Relaxed structures: CaNi4Si2

Films of CaNi4Si2 with (101) faces were cut to different thicknesses. Each has the bulk's composition, and bare surfaces. Indices refer to the conventional cell of the ordered crystal (I4/mcm). The in-plane lattice was held at the bulk's, and all atoms relaxed.

CaNi4Si2 (I4/mcm), relaxed in PBEsol (VASP):
{"group": "I4/mcm", "cell": {"a": 7.183, "c": 7.167}, "sites": [["Ca", "4a", 0, 0, 0.25], ["Ni", "16l", 0.1445, 0.3555, 0.1626], ["Si", "8h", 0.1518, 0.3482, 0.5]]}

The (101) surface of CaNi4Si2 (I4/mcm), 5.1 Å film, relaxed in r2SCAN (VASP) (doubtful: the cells may differ in a second way, such as a distortion that only some of them made, so their differences needn't come from the stated change):
14
Lattice="6.2355 0.0075 0 -2.066 5.8833 0 0 0 17.8901" pbc="T T F"
Ni 4.994 1.128 6.707
Ca 0.859 3.339 7.122
Si 0.714 0.344 7.572
Si 3.854 2.875 7.647
Ni 2.927 0.806 8.048
Ni 2.969 5.032 8.107
Ni -1.087 4.293 8.869
Ni 5.24 1.609 9.021
Ni 1.184 0.871 9.783
Ni 1.226 5.097 9.842
Si 0.299 3.027 10.243
Si 3.439 5.559 10.318
Ca 3.294 2.563 10.768
Ni -0.841 4.775 11.183

The (101) surface of CaNi4Si2 (I4/mcm), 5.1 Å film, relaxed in PBEsol (VASP) (doubtful: the cells may differ in a second way, such as a distortion that only some of them made, so their differences needn't come from the stated change):
14
Lattice="6.2161 0.0002 0 -2.0663 5.8626 0 0 0 17.8901" pbc="T T F"
Ni 4.974 1.125 6.705
Ca 0.851 3.318 7.156
Si 0.707 0.343 7.576
Si 3.83 2.869 7.647
Ni 2.921 0.792 8.045
Ni 2.941 5.009 8.105
Ni -1.083 4.278 8.873
Ni 5.217 1.596 9.017
Ni 1.193 0.866 9.785
Ni 1.212 5.082 9.845
Si 0.304 3.006 10.243
Si 3.426 5.532 10.314
Ca 3.282 2.557 10.734
Ni -0.841 4.749 11.185

The (101) surface of CaNi4Si2 (I4/mcm), 7.6 Å film, relaxed in r2SCAN (VASP):
21
Lattice="6.2355 0.0075 0 -2.066 5.8833 0 0 0 20.4269" pbc="T T F"
Ni 5.7 1.241 6.7
Ca 0.984 3.679 7.222
Si 4.199 2.845 7.327
Ni 3.451 4.983 7.502
Ni 3.562 0.714 7.896
Si 1.219 0.476 8.223
Ni -0.605 1.855 8.918
Ni -1.298 4.174 9.075
Si 2.931 5.537 9.681
Ni 0.588 5.355 9.828
Ca 3.131 2.244 10.213
Ni 0.675 0.873 10.598
Si 0.067 3.143 10.745
Ni 4.357 4.592 11.352
Ni 1.939 4.475 11.509
Si 0.033 5.737 12.204
Ni 1.544 2.142 12.531
Ni -0.628 3.45 12.924
Si 3.342 3.451 13.099
Ca 5.197 0.697 13.205
Ni 1.331 4.334 13.727

The (101) surface of CaNi4Si2 (I4/mcm), 7.6 Å film, relaxed in PBEsol (VASP):
21
Lattice="6.2161 0.0002 0 -2.0663 5.8626 0 0 0 20.4269" pbc="T T F"
Ni 5.673 1.247 6.694
Si 4.165 2.837 7.333
Ca 0.97 3.665 7.266
Ni 3.417 4.972 7.501
Ni 3.548 0.705 7.895
Si 1.211 0.481 8.219
Ni -0.614 1.849 8.919
Ni -1.31 4.165 9.074
Si 2.916 5.511 9.689
Ni 0.58 5.337 9.829
Ca 3.117 2.231 10.213
Ni 0.674 0.87 10.598
Si 0.062 3.131 10.737
Ni 4.347 4.561 11.353
Ni 1.932 4.447 11.508
Si 0.035 5.713 12.208
Ni 1.536 2.129 12.531
Ni -0.613 3.424 12.926
Si 3.341 3.42 13.094
Ca 5.185 0.682 13.161
Ni 1.34 4.314 13.732

The (101) surface of CaNi4Si2 (I4/mcm), 10.1 Å film, relaxed in r2SCAN (VASP) (doubtful: the cells may differ in a second way, such as a distortion that only some of them made, so their differences needn't come from the stated change):
28
Lattice="6.2355 0.0075 0 -2.066 5.8833 0 0 0 22.9637" pbc="T T F"
Ni 5.528 1.218 6.593
Ca 1.032 3.367 7.057
Si 4.175 2.941 7.367
Ni 3.301 0.892 7.483
Ni 3.212 5.055 7.811
Si 1.141 0.336 8.033
Ni 5.475 1.527 8.885
Ni -1.188 4.135 9.096
Ni 0.987 5.229 9.192
Ca 3.087 2.177 10.142
Si 3.151 5.287 10.052
Ni 0.871 0.619 10.476
Si 0.097 2.873 10.509
Ni 1.456 4.557 11.42
Ni -1.462 4.29 11.544
Si 1.963 0.09 12.455
Ni 1.189 2.344 12.488
Ca 5.208 0.794 12.822
Si 3.079 3.567 12.911
Ni -0.993 3.617 13.772
Ni 1.183 4.712 13.867
Ni 2.821 1.443 14.079
Si 0.919 2.627 14.931
Ni 3.018 3.799 15.153
Ni 4.994 2.078 15.481
Si 4.121 0.029 15.597
Ca -1.038 5.479 15.907
Ni 2.767 1.752 16.371

The (101) surface of CaNi4Si2 (I4/mcm), 10.1 Å film, relaxed in PBEsol (VASP) (doubtful: the cells may differ in a second way, such as a distortion that only some of them made, so their differences needn't come from the stated change):
28
Lattice="6.2161 0.0002 0 -2.0663 5.8626 0 0 0 22.9637" pbc="T T F"
Ni 5.502 1.204 6.61
Ca 1.003 3.34 7.107
Si 4.133 2.926 7.376
Ni 3.278 0.875 7.499
Ni 3.159 5.027 7.826
Si 1.115 0.329 8.036
Ni 5.425 1.504 8.901
Ni -1.209 4.113 9.097
Ni 0.958 5.199 9.214
Si 3.124 5.254 10.071
Ca 3.073 2.163 10.156
Ni 0.874 0.616 10.467
Si 0.102 2.86 10.499
Ni 1.433 4.536 11.435
Ni -1.449 4.275 11.528
Si 1.949 0.089 12.465
Ni 1.176 2.333 12.497
Ca 5.194 0.786 12.807
Si 3.076 3.558 12.893
Ni -0.974 3.612 13.75
Ni 1.193 4.698 13.867
Ni 2.842 1.445 14.063
Si 0.935 2.619 14.927
Ni 3.041 3.784 15.138
Ni 4.988 2.074 15.464
Si 4.133 0.023 15.588
Ca -1.019 5.471 15.857
Ni 2.764 1.745 16.354

The (101) surface of CaNi4Si2 (I4/mcm), 12.7 Å film, relaxed in r2SCAN (VASP):
35
Lattice="6.2355 0.0075 0 -2.066 5.8833 0 0 0 25.5006" pbc="T T F"
Ni 5.708 1.231 6.71
Ca 0.975 3.663 7.176
Si 4.215 2.847 7.34
Ni 3.434 4.973 7.534
Ni 3.556 0.712 7.845
Si 1.227 0.457 8.148
Ni -0.631 1.845 8.953
Ni -1.284 4.207 9.113
Si 2.955 5.49 9.732
Ni 0.69 5.326 9.769
Ca 3.023 2.296 10.103
Ni 0.736 0.71 10.478
Si 0.027 3.119 10.753
Ni 4.31 4.443 11.437
Ni 1.858 4.413 11.582
Si 0.003 5.752 12.206
Ni 1.417 2.176 12.43
Ca 5.214 0.795 12.75
Ni -0.523 3.549 13.07
Si 3.32 3.404 13.294
Ni 1.44 4.709 13.919
Ni 2.72 1.148 14.063
Si 0.829 2.552 14.747
Ni 4.557 2.427 15.022
Ca -0.944 5.104 15.397
Ni 2.69 3.911 15.731
Si 4.157 0.218 15.768
Ni 2.291 1.677 16.387
Ni -0.154 1.508 16.548
Si 4.155 2.806 17.352
Ni 3.62 5.087 17.656
Ni 3.51 0.498 17.967
Si 1.246 0.528 18.161
Ca 1.026 3.626 18.325
Ni 5.461 1.406 18.791

The (101) surface of CaNi4Si2 (I4/mcm), 12.7 Å film, relaxed in PBEsol (VASP):
35
Lattice="6.2161 0.0002 0 -2.0663 5.8626 0 0 0 25.5006" pbc="T T F"
Ni 5.679 1.239 6.715
Ca 0.949 3.655 7.224
Si 4.175 2.842 7.354
Ni 3.395 4.961 7.537
Ni 3.539 0.705 7.859
Si 1.211 0.467 8.156
Ni -0.647 1.847 8.961
Ni -1.302 4.2 9.121
Si 2.929 5.472 9.74
Ni 0.669 5.312 9.779
Ca 3.004 2.291 10.111
Ni 0.726 0.719 10.485
Si 0.017 3.109 10.758
Ni 4.287 4.427 11.44
Ni 1.848 4.397 11.585
Si -0.006 5.732 12.207
Ni 1.409 2.164 12.43
Ca 5.196 0.785 12.75
Ni -0.526 3.534 13.071
Si 3.309 3.386 13.293
Ni 1.433 4.69 13.915
Ni 2.717 1.138 14.061
Si 0.827 2.536 14.742
Ni 4.553 2.41 15.016
Ca -0.937 5.08 15.39
Ni 2.688 3.883 15.722
Si 4.154 0.205 15.76
Ni 2.295 1.654 16.38
Ni -0.142 1.489 16.54
Si 4.155 2.784 17.345
Ni 3.605 5.058 17.642
Ni 3.517 0.475 17.963
Si 1.259 0.505 18.147
Ca 1.033 3.596 18.276
Ni 5.464 1.391 18.785
